Relaxed point defects in ScPO4 (I41/amd)

Each is one defect in a periodic cell, named by the atoms that it adds and removes. Nearby atoms may have rearranged, and its site needn't be the most stable one. Unless it was free, the lattice is the bulk crystal's, which may come from another functional.

One interstitial H atom (HO64P16Sc16, charge -1), loosely relaxed in r2SCAN:
97
Lattice="6.5904 -6.5904 5.7934 6.5904 6.5904 5.7934 -6.5904 -6.5904 5.7934" pbc="T T T"
O -1.248 -1.874 2.615
O 1.238 -1.826 2.622
H -0.056 -0.218 2.896
P -0.011 -1.442 3.544
Sc 3.287 1.634 3.605
O 3.335 -2.855 4.103
O 3.271 -0.478 4.093
O -0.006 -2.741 4.569
O 0.015 -0.476 4.839
Sc -0.001 -4.813 5.02
P 3.305 -1.666 5.066
O -4.473 -4.956 5.532
O 4.472 -4.95 5.532
O -2.103 -4.944 5.534
O 2.102 -4.946 5.535
O 2.105 1.633 5.532
O 4.474 1.627 5.532
O 4.5 -1.637 6.03
O 2.141 -1.688 6.058
P -3.291 -4.953 6.505
P 3.29 -4.954 6.506
Sc 0.002 -1.674 6.495
Sc 6.591 -1.658 6.516
P 3.288 1.63 6.505
Sc 6.588 4.905 6.522
O 6.588 -6.087 6.875
O 6.598 2.796 6.931
O -0.002 -6.14 6.983
O 0.001 -3.77 6.983
O 6.595 -3.75 6.991
O 6.591 0.442 6.991
O -3.292 -6.141 7.477
O 3.296 -6.143 7.476
O -3.299 -3.768 7.479
O 3.295 -3.769 7.481
O 3.287 0.448 7.482
O 3.277 2.816 7.472
P -0.001 -4.96 7.949
P 6.59 -4.965 7.944
P 6.592 1.645 7.942
Sc -3.334 -8.265 7.959
Sc 3.332 -8.27 7.957
Sc 3.296 -1.66 7.955
O -1.191 -8.237 8.435
O 1.189 -8.234 8.436
O -1.195 -1.673 8.442
O 1.194 -1.67 8.442
O 5.403 -1.649 8.436
O 7.777 -1.646 8.435
O 1.187 -4.952 8.924
O -1.188 -4.949 8.924
O 5.397 -4.923 8.916
O 7.782 -4.941 8.915
O 5.402 1.661 8.908
O 7.778 1.661 8.913
P -0.001 -8.234 9.401
Sc 3.303 -4.955 9.397
P -0.001 -1.658 9.401
P 6.59 -1.635 9.411
Sc 3.295 1.645 9.408
Sc 9.885 1.646 9.408
O 3.25 -9.448 9.901
O 3.33 -7.07 9.881
O 3.303 -2.846 9.878
O 9.872 -2.846 9.876
O 3.302 -0.469 9.875
O 9.879 -0.468 9.874
O 0 -9.413 10.383
O -0.002 -7.044 10.371
O 0 -2.844 10.379
O 6.593 -2.823 10.383
O -0.002 -0.467 10.36
O 6.589 -0.439 10.367
Sc 0.001 -4.954 10.846
P 3.299 -1.656 10.847
P 9.879 -1.656 10.845
Sc 0 -11.524 10.853
P 3.287 -8.255 10.858
Sc 6.591 -4.964 10.882
O 2.118 -4.969 11.322
O 4.486 -4.955 11.327
O 2.092 -8.221 11.822
O 2.105 -1.657 11.804
O 4.48 -1.655 11.821
O 8.699 -1.654 11.82
O 11.074 -1.661 11.802
O 4.451 -8.274 11.851
P 3.301 -4.959 12.298
Sc 6.59 -1.631 12.296
O 6.587 -6.12 12.845
O 6.593 -3.746 12.786
O 3.303 -6.139 13.276
O 3.305 -3.772 13.263
Sc 3.295 -8.248 13.748
P 6.59 -4.92 13.775
O 5.4 -4.903 14.744
O 7.779 -4.907 14.745

One interstitial H atom (HO168P42Sc42, charge +1), loosely relaxed in r2SCAN:
253
Lattice="0 13.1808 5.7934 13.1808 6.5904 0 3.2952 3.2952 -14.4835" pbc="T T T"
P 6.561 4.978 -13.778
Sc 9.882 8.236 -13.755
O 3.647 3.752 -13.168
O 6.614 6.133 -12.781
O 13.167 10.335 -12.776
Sc 13.168 8.232 -12.307
Sc 6.592 8.252 -12.306
P 9.885 11.532 -12.309
P 3.341 5.057 -12.241
O 4.474 8.22 -11.832
O 8.696 8.239 -11.833
O 11.068 8.231 -11.832
O 15.289 14.826 -11.84
O 15.297 11.467 -11.389
O 4.502 5.104 -11.27
O 8.697 11.531 -11.339
O 11.07 11.535 -11.333
P 3.286 8.232 -10.858
P 9.881 8.234 -10.86
Sc 6.59 11.538 -10.864
Sc 13.159 11.528 -10.862
P 9.88 14.825 -10.86
Sc 6.616 4.965 -10.823
O 6.6 7.055 -10.382
O 6.583 9.426 -10.383
O 13.183 9.423 -10.389
O 6.592 13.648 -10.38
O 13.184 13.637 -10.387
O 13.182 16.01 -10.387
O 3.329 2.843 -9.915
O 3.26 7.047 -9.883
O 9.875 7.044 -9.892
O 3.296 9.419 -9.889
O 9.885 9.419 -9.887
O 9.873 13.64 -9.886
O 9.883 16.011 -9.887
O 16.459 20.229 -9.895
Sc 3.298 4.94 -9.358
P 6.589 8.241 -9.408
P 13.184 8.237 -9.416
Sc 3.291 11.504 -9.424
Sc 9.878 11.53 -9.41
P 6.576 14.832 -9.408
P 13.18 14.824 -9.414
Sc 9.893 18.118 -9.411
O 14.369 11.532 -8.951
O 5.411 4.938 -8.919
O 7.782 4.94 -8.929
O 5.398 11.532 -8.935
O 7.77 11.528 -8.938
O 11.996 11.534 -8.943
O 7.768 18.075 -8.91
O 11.996 18.125 -8.936
O 14.369 18.114 -8.938
O 5.4 8.228 -8.441
O 7.774 8.241 -8.435
O 11.997 8.234 -8.445
O 14.373 8.244 -8.447
O 5.379 14.808 -8.44
O 11.993 14.822 -8.443
O 14.365 14.828 -8.44
O 7.755 14.851 -8.423
O 14.366 21.423 -8.439
Sc 3.292 8.228 -7.957
Sc 9.883 8.235 -7.963
P 6.586 11.522 -7.965
P 13.184 11.534 -7.972
Sc 3.263 14.695 -7.983
Sc 9.888 14.823 -7.969
P 13.183 18.121 -7.965
P 6.599 4.939 -7.948
O 3.296 3.75 -7.484
O 3.297 6.121 -7.481
O 9.889 6.126 -7.486
O 3.296 10.322 -7.487
O 9.884 10.346 -7.491
O 3.283 12.681 -7.495
O 9.879 12.716 -7.489
O 9.894 16.929 -7.493
O 9.876 19.303 -7.489
H 4.658 16.791 -7.299
O 6.599 6.126 -6.981
O 6.587 10.339 -6.991
O 13.187 10.348 -7.002
O 6.59 12.708 -6.989
O 13.189 12.719 -6.999
O 6.347 16.945 -7.036
O 13.178 16.936 -6.992
O 13.191 19.307 -6.993
P 3.298 4.934 -6.505
Sc 6.592 8.233 -6.508
Sc 13.179 8.241 -6.53
P 3.295 11.5 -6.51
P 9.884 11.53 -6.516
Sc 6.609 14.782 -6.508
Sc 13.182 14.828 -6.516
P 9.882 18.114 -6.521
O 15.305 21.441 -6.066
O 2.11 8.231 -6.037
O 4.483 8.23 -6.037
O 8.7 8.237 -6.039
O 11.071 8.239 -6.041
O 4.491 14.781 -6.049
O 8.7 14.832 -6.041
O 11.072 14.825 -6.043
O 8.682 18.09 -5.562
O 2.11 4.936 -5.539
O 4.485 4.936 -5.539
O 4.482 11.523 -5.545
O 8.697 11.528 -5.543
O 11.072 11.533 -5.547
O 11.062 18.124 -5.542
O 15.29 18.104 -5.542
Sc 6.598 4.939 -5.055
P 3.297 8.233 -5.064
P 9.886 8.238 -5.066
Sc 6.595 11.521 -5.062
Sc 13.179 11.541 -5.077
P 3.302 14.825 -5.076
P 9.888 14.826 -5.067
Sc 13.178 18.12 -5.068
O 6.593 7.048 -4.584
O 6.592 9.421 -4.587
O 13.175 9.433 -4.607
O 6.598 13.641 -4.592
O 13.181 13.643 -4.594
O 6.583 16.015 -4.61
O 13.179 16.016 -4.594
O 13.191 20.233 -4.598
O 3.297 2.831 -4.098
O 3.296 7.048 -4.091
O 9.887 7.051 -4.093
O 3.298 9.42 -4.093
O 9.885 9.424 -4.092
O 3.278 13.644 -4.1
O 9.883 13.64 -4.096
O 9.889 16.013 -4.095
Sc 3.3 4.944 -3.615
P 6.591 8.234 -3.614
P 13.176 8.244 -3.646
Sc 3.295 11.526 -3.612
Sc 9.885 11.532 -3.62
P 6.592 14.834 -3.624
P 13.18 14.83 -3.621
Sc 9.893 18.117 -3.613
O 1.187 4.948 -3.145
O 5.406 4.944 -3.14
O 7.78 4.938 -3.137
O 5.405 11.534 -3.144
O 7.779 11.528 -3.141
O 11.994 11.544 -3.15
O 11.997 18.126 -3.146
O 14.368 18.123 -3.145
O 1.181 1.654 -2.668
O 11.996 8.244 -2.66
O 5.405 14.831 -2.655
O 7.777 14.84 -2.652
O 5.406 8.235 -2.641
O 7.778 8.237 -2.64
O 11.994 14.83 -2.649
O 14.366 14.832 -2.648
P 6.591 4.941 -2.166
Sc 3.294 8.239 -2.169
Sc 9.879 8.233 -2.176
P 6.591 11.531 -2.17
P 13.179 11.55 -2.18
Sc 3.3 14.818 -2.17
Sc 9.885 14.825 -2.17
P 13.183 18.126 -2.172
O 3.312 3.759 -1.697
O 3.291 6.131 -1.693
O 9.882 6.127 -1.692
O 3.292 10.347 -1.693
O 9.903 10.337 -1.687
O 3.295 12.718 -1.696
O 9.883 12.712 -1.697
O 9.891 16.935 -1.693
O 6.586 3.754 -1.194
O 6.594 6.126 -1.192
O 6.59 10.346 -1.196
O 13.172 10.361 -1.207
O 6.593 12.719 -1.199
O 13.181 12.731 -1.201
O 6.6 16.932 -1.188
O 13.18 16.941 -1.198
O 13.184 19.314 -1.203
Sc 13.18 8.285 -0.81
P 3.297 4.945 -0.723
Sc 6.593 8.237 -0.718
P 3.294 11.533 -0.72
P 9.888 11.529 -0.721
Sc 6.595 14.825 -0.72
Sc 13.179 14.843 -0.727
P 9.89 18.121 -0.72
O 2.094 1.742 -0.286
O 8.731 8.24 -0.251
O 2.106 8.243 -0.244
O 4.481 8.24 -0.242
O 11.12 8.18 -0.206
O 2.108 14.827 -0.25
O 4.483 14.825 -0.25
O 8.699 14.825 -0.247
O 11.073 14.826 -0.246
O 2.107 4.935 0.249
O 4.479 4.947 0.254
O 8.698 4.936 0.252
O 2.107 11.536 0.252
O 4.481 11.534 0.251
O 8.702 11.523 0.252
O 11.075 11.536 0.252
O 8.704 18.121 0.253
O 11.076 18.122 0.254
P 3.293 8.243 0.727
P 9.905 8.225 0.735
Sc 6.589 11.532 0.725
Sc 13.177 11.571 0.716
P 3.296 14.826 0.72
P 9.886 14.826 0.726
Sc 13.18 18.128 0.724
O 6.597 7.051 1.202
O 6.594 9.422 1.202
O 13.159 9.421 1.179
O 6.588 13.639 1.205
O 13.184 13.65 1.2
O 6.589 16.011 1.208
O 13.178 16.025 1.208
O 13.177 20.235 1.187
O 3.289 7.054 1.699
O 3.292 9.429 1.702
O 9.908 9.416 1.701
O 3.294 13.643 1.698
O 9.885 13.639 1.699
O 9.886 16.012 1.699
Sc 3.293 11.535 2.174
Sc 9.879 11.531 2.175
P 6.59 14.825 2.178
P 13.18 14.836 2.175
Sc 9.885 18.122 2.172
O 1.183 11.55 2.665
O 5.397 11.536 2.652
O 7.771 11.526 2.651
O 11.993 18.151 2.661
O 1.184 8.24 3.149
O 11.993 14.824 3.146
O 5.404 14.825 3.154
O 7.776 14.823 3.151
Sc 3.306 14.831 3.603
Sc 9.883 14.824 3.621
P 13.176 18.141 3.632
O 3.266 12.728 4.112
O 9.891 16.934 4.1
O 13.181 19.313 4.634
P 9.88 18.12 5.07

One interstitial H atom (HO168P42Sc42, atomic moments summing to 0.7 μB), loosely relaxed in r2SCAN:
253
Lattice="0 13.1808 5.7934 13.1808 6.5904 0 3.2952 3.2952 -14.4835" pbc="T T T"
P 6.589 4.942 -13.76
O 3.296 3.808 -13.342
O 6.594 6.129 -12.788
O 13.193 10.346 -12.786
P 3.297 4.982 -12.325
Sc 6.589 8.237 -12.312
Sc 13.17 8.228 -12.31
O 4.482 8.243 -11.833
O 8.696 8.237 -11.836
O 11.068 8.239 -11.835
O 15.289 14.833 -11.833
H 3.199 3.135 -11.666
O 15.287 11.58 -11.352
O 4.484 4.974 -11.349
O 8.7 11.533 -11.338
O 11.073 11.53 -11.338
Sc 6.594 4.942 -10.864
P 3.295 8.241 -10.862
P 9.881 8.237 -10.862
Sc 6.591 11.533 -10.864
Sc 13.177 11.536 -10.865
O 6.591 7.05 -10.387
O 6.591 9.423 -10.387
O 13.195 9.42 -10.388
O 6.588 13.641 -10.385
O 13.179 13.642 -10.387
O 13.181 16.015 -10.386
O 3.297 7.055 -9.887
O 9.882 7.05 -9.891
O 3.294 9.427 -9.889
O 9.882 9.424 -9.89
O 3.295 13.642 -9.891
O 9.886 13.641 -9.89
O 9.885 16.013 -9.89
O 3.296 2.795 -9.786
Sc 3.298 4.95 -9.397
P 6.59 8.237 -9.415
P 13.175 8.233 -9.412
Sc 3.296 11.526 -9.416
Sc 9.885 11.532 -9.413
P 6.589 14.828 -9.413
P 13.181 14.828 -9.414
O 5.402 4.942 -8.94
O 7.774 4.94 -8.939
O 5.406 11.53 -8.94
O 7.779 11.531 -8.941
O 11.997 11.532 -8.941
O 14.37 11.534 -8.942
O 7.778 18.12 -8.937
O 11.992 18.121 -8.94
O 14.365 18.122 -8.938
O 5.404 8.237 -8.442
O 7.776 8.236 -8.442
O 11.986 8.249 -8.441
O 14.356 8.222 -8.434
O 5.4 14.826 -8.441
O 7.775 14.827 -8.441
O 11.995 14.828 -8.442
O 14.368 14.828 -8.442
O 14.371 21.418 -8.441
P 6.589 4.941 -7.966
Sc 3.297 8.24 -7.964
Sc 9.882 8.238 -7.964
P 6.593 11.53 -7.968
P 13.184 11.533 -7.968
Sc 3.296 14.801 -7.982
Sc 9.887 14.828 -7.967
P 13.178 18.121 -7.967
O 3.296 3.76 -7.476
O 3.297 6.131 -7.487
O 9.884 6.129 -7.49
O 3.295 10.34 -7.491
O 9.885 10.347 -7.491
O 3.298 12.707 -7.508
O 9.886 12.719 -7.49
O 9.885 16.935 -7.491
O 9.886 19.309 -7.489
O 6.588 6.128 -6.994
O 6.592 10.344 -6.995
O 13.185 10.349 -6.995
O 6.595 12.716 -6.995
O 13.184 12.719 -6.996
O 6.581 16.936 -6.993
O 13.179 16.935 -6.995
O 13.173 19.306 -6.994
P 3.296 4.945 -6.51
Sc 6.59 8.237 -6.517
Sc 13.179 8.24 -6.52
P 3.296 11.529 -6.522
P 9.886 11.533 -6.517
Sc 6.594 14.82 -6.515
Sc 13.184 14.828 -6.517
P 9.885 18.121 -6.518
O 2.109 8.239 -6.041
O 4.483 8.24 -6.041
O 8.698 8.238 -6.04
O 11.071 8.239 -6.041
O 4.498 14.74 -6.032
O 8.701 14.829 -6.042
O 11.073 14.828 -6.042
O 15.26 21.292 -6.026
O 4.482 11.534 -5.551
O 15.29 18.125 -5.551
O 4.482 4.95 -5.537
O 2.11 4.951 -5.538
O 8.7 11.532 -5.545
O 11.073 11.533 -5.546
O 8.698 18.12 -5.546
O 11.07 18.121 -5.544
Sc 6.591 4.942 -5.067
P 3.296 8.241 -5.068
P 9.885 8.239 -5.068
Sc 6.591 11.531 -5.07
Sc 13.181 11.535 -5.071
P 3.292 14.837 -5.064
P 9.887 14.828 -5.07
Sc 13.179 18.124 -5.069
O 6.591 7.051 -4.593
O 6.591 9.423 -4.593
O 13.179 9.428 -4.597
O 6.606 13.636 -4.589
O 13.181 13.644 -4.595
O 6.579 16.01 -4.593
O 13.181 16.016 -4.595
O 13.155 20.226 -4.588
O 3.296 2.834 -4.093
O 3.296 7.056 -4.095
O 9.885 7.052 -4.095
O 3.296 9.429 -4.097
O 9.884 9.425 -4.095
O 3.301 13.642 -4.079
O 9.887 13.642 -4.097
O 9.887 16.014 -4.097
Sc 3.296 4.945 -3.618
P 6.59 8.237 -3.62
P 13.18 8.24 -3.627
Sc 3.296 11.548 -3.623
Sc 9.885 11.534 -3.62
P 6.593 14.823 -3.618
P 13.181 14.83 -3.622
Sc 9.884 18.122 -3.621
O 5.406 4.943 -3.143
O 7.779 4.944 -3.143
O 1.186 4.951 -3.147
O 5.406 11.532 -3.146
O 7.778 11.53 -3.144
O 11.993 11.541 -3.148
O 11.992 18.12 -3.144
O 14.365 18.125 -3.146
O 1.186 1.651 -2.654
O 11.993 8.24 -2.654
O 5.404 8.236 -2.648
O 7.777 8.237 -2.647
O 5.415 14.816 -2.638
O 7.783 14.833 -2.649
O 11.994 14.83 -2.649
O 14.367 14.831 -2.649
P 6.592 4.943 -2.171
Sc 3.293 8.24 -2.175
Sc 9.884 8.239 -2.172
P 6.591 11.531 -2.172
P 13.18 11.542 -2.177
Sc 3.295 14.807 -2.157
Sc 9.886 14.828 -2.172
P 13.179 18.123 -2.173
O 3.295 3.757 -1.697
O 3.297 6.13 -1.697
O 9.889 6.13 -1.695
O 3.295 10.34 -1.696
O 9.885 10.348 -1.696
O 3.296 12.71 -1.689
O 9.884 12.72 -1.696
O 9.885 16.938 -1.697
O 6.591 3.756 -1.199
O 6.592 6.128 -1.198
O 6.59 10.344 -1.199
O 13.179 10.357 -1.206
O 6.592 12.716 -1.198
O 13.18 12.728 -1.204
O 6.588 16.937 -1.199
O 13.181 16.938 -1.199
O 13.177 19.309 -1.199
P 3.296 4.944 -0.725
Sc 6.589 8.237 -0.723
Sc 13.181 8.255 -0.747
P 3.295 11.523 -0.721
P 9.885 11.535 -0.723
Sc 6.591 14.826 -0.724
Sc 13.18 14.833 -0.725
P 9.885 18.124 -0.724
O 2.111 1.654 -0.253
O 11.071 8.247 -0.253
O 2.107 8.238 -0.248
O 4.481 8.236 -0.247
O 8.699 8.232 -0.247
O 2.106 14.825 -0.24
O 4.484 14.824 -0.239
O 8.699 14.829 -0.247
O 11.072 14.83 -0.247
O 2.109 4.946 0.247
O 4.482 4.942 0.248
O 8.701 4.942 0.248
O 8.698 11.533 0.25
O 11.071 11.537 0.249
O 8.698 18.124 0.249
O 11.071 18.124 0.249
O 2.109 11.526 0.251
O 4.482 11.525 0.252
Sc 6.588 4.942 0.724
P 3.295 8.237 0.724
P 9.887 8.238 0.723
Sc 6.59 11.532 0.725
Sc 13.18 11.551 0.72
P 3.295 14.827 0.729
P 9.885 14.829 0.726
Sc 13.18 18.125 0.724
O 6.59 7.05 1.201
O 6.591 9.423 1.201
O 13.186 9.458 1.187
O 6.591 13.641 1.201
O 13.18 13.648 1.2
O 6.591 16.015 1.201
O 13.18 16.019 1.201
O 13.179 20.233 1.197
O 3.294 7.05 1.697
O 3.296 9.422 1.698
O 9.88 9.425 1.695
O 3.294 13.64 1.702
O 9.886 13.643 1.699
O 9.885 16.016 1.698
P 6.591 8.236 2.173
Sc 3.295 11.532 2.174
Sc 9.885 11.532 2.174
P 6.591 14.828 2.172
P 13.18 14.834 2.174
Sc 9.886 18.125 2.172
O 1.186 11.533 2.648
O 5.403 11.532 2.649
O 7.776 11.532 2.649
O 11.994 18.123 2.647
O 1.186 8.24 3.145
O 5.405 14.828 3.146
O 7.777 14.828 3.145
O 11.994 14.831 3.145
P 6.59 11.532 3.621
Sc 3.298 14.827 3.622
Sc 9.885 14.829 3.622
P 13.181 18.126 3.618
O 3.293 12.719 4.099
O 9.888 16.938 4.098
O 13.181 19.309 4.592
Sc 6.591 14.827 5.068
P 9.888 18.124 5.07

One interstitial Na atom (NaO64P16Sc16, atomic moments summing to 0.8 μB), relaxed in r2SCAN:
97
Lattice="6.5904 -6.5904 5.7934 6.5904 6.5904 5.7934 -6.5904 -6.5904 5.7934" pbc="T T T"
O 1.173 -1.648 2.636
O -1.212 -1.704 2.666
P -0.01 -1.653 3.616
Sc 3.351 1.68 3.633
O 3.295 -2.836 4.117
O 3.296 -0.454 4.068
O 0.032 -2.825 4.6
O -0.03 -0.445 4.564
Sc 0.027 -4.926 5.055
P 3.29 -1.625 5.061
O 2.087 -4.947 5.55
O 4.443 -4.895 5.503
O -2.049 -4.796 5.47
O 2.109 1.645 5.517
O 4.484 1.66 5.552
O -4.432 -4.979 5.664
O 2.105 -1.613 6.033
O 4.477 -1.614 6.032
P -3.147 -4.854 6.514
P 3.283 -4.921 6.508
Sc 0.001 -1.633 6.516
Sc 6.589 -1.621 6.514
P 3.283 1.656 6.509
Sc 6.462 4.829 6.491
O -0.019 -6.102 6.998
O 6.265 -6.052 7.008
O 0.017 -3.732 7.01
O 6.51 -3.692 6.983
O 6.589 0.442 6.99
O 6.595 2.798 6.979
Na -4.943 -6.515 7.235
O 3.315 -6.101 7.484
O -2.971 -6.05 7.472
O -3.214 -3.692 7.499
O 3.279 -3.732 7.472
O 3.28 0.475 7.488
O 3.266 2.841 7.48
Sc -3.169 -8.347 7.992
Sc 3.289 -8.22 7.967
P 0.013 -4.922 7.974
P 6.442 -4.856 7.965
Sc 3.296 -1.632 7.964
P 6.586 1.624 7.959
O -1.134 -8.249 8.448
O 1.221 -8.203 8.442
O -1.18 -1.611 8.45
O 1.192 -1.611 8.449
O 7.772 -1.624 8.436
O 5.396 -1.643 8.456
O 7.728 -4.982 8.816
O 1.209 -4.947 8.932
O 5.397 1.643 8.916
O 7.772 1.632 8.929
O -1.147 -4.896 8.979
O 5.345 -4.797 9.011
P 0.045 -8.226 9.418
Sc 3.269 -4.927 9.427
P 0.007 -1.622 9.42
P 6.592 -1.636 9.415
Sc 9.87 1.645 9.415
Sc 3.297 1.661 9.402
O 3.256 -9.416 9.892
O 3.307 -7.039 9.89
O 3.265 -2.825 9.88
O 9.838 -2.82 9.887
O 3.326 -0.446 9.918
O 9.867 -0.448 9.893
O 0.045 -9.41 10.386
O 0.019 -7.038 10.383
O 0.001 -2.835 10.363
O 6.63 -2.826 10.383
O 0.003 -0.453 10.415
O 6.579 -0.449 10.386
Sc -0.057 -11.499 10.849
P 3.295 -8.226 10.861
Sc 0.015 -4.945 10.861
Sc 6.589 -4.929 10.874
P 3.307 -1.654 10.865
P 9.839 -1.636 10.856
O 2.115 -4.955 11.346
O 4.489 -4.945 11.359
O 2.114 -8.216 11.839
O 4.49 -8.232 11.82
O 2.124 -1.652 11.844
O 4.508 -1.704 11.817
O 11.019 -1.662 11.826
O 8.664 -1.614 11.833
P 3.3 -4.963 12.317
Sc 6.596 -1.631 12.308
O 6.606 -6.116 12.786
O 6.62 -3.748 12.795
O 3.296 -6.146 13.285
O 3.292 -3.79 13.298
Sc 3.298 -8.21 13.76
P 6.602 -4.935 13.764
O 5.403 -4.932 14.722
O 7.776 -4.946 14.757
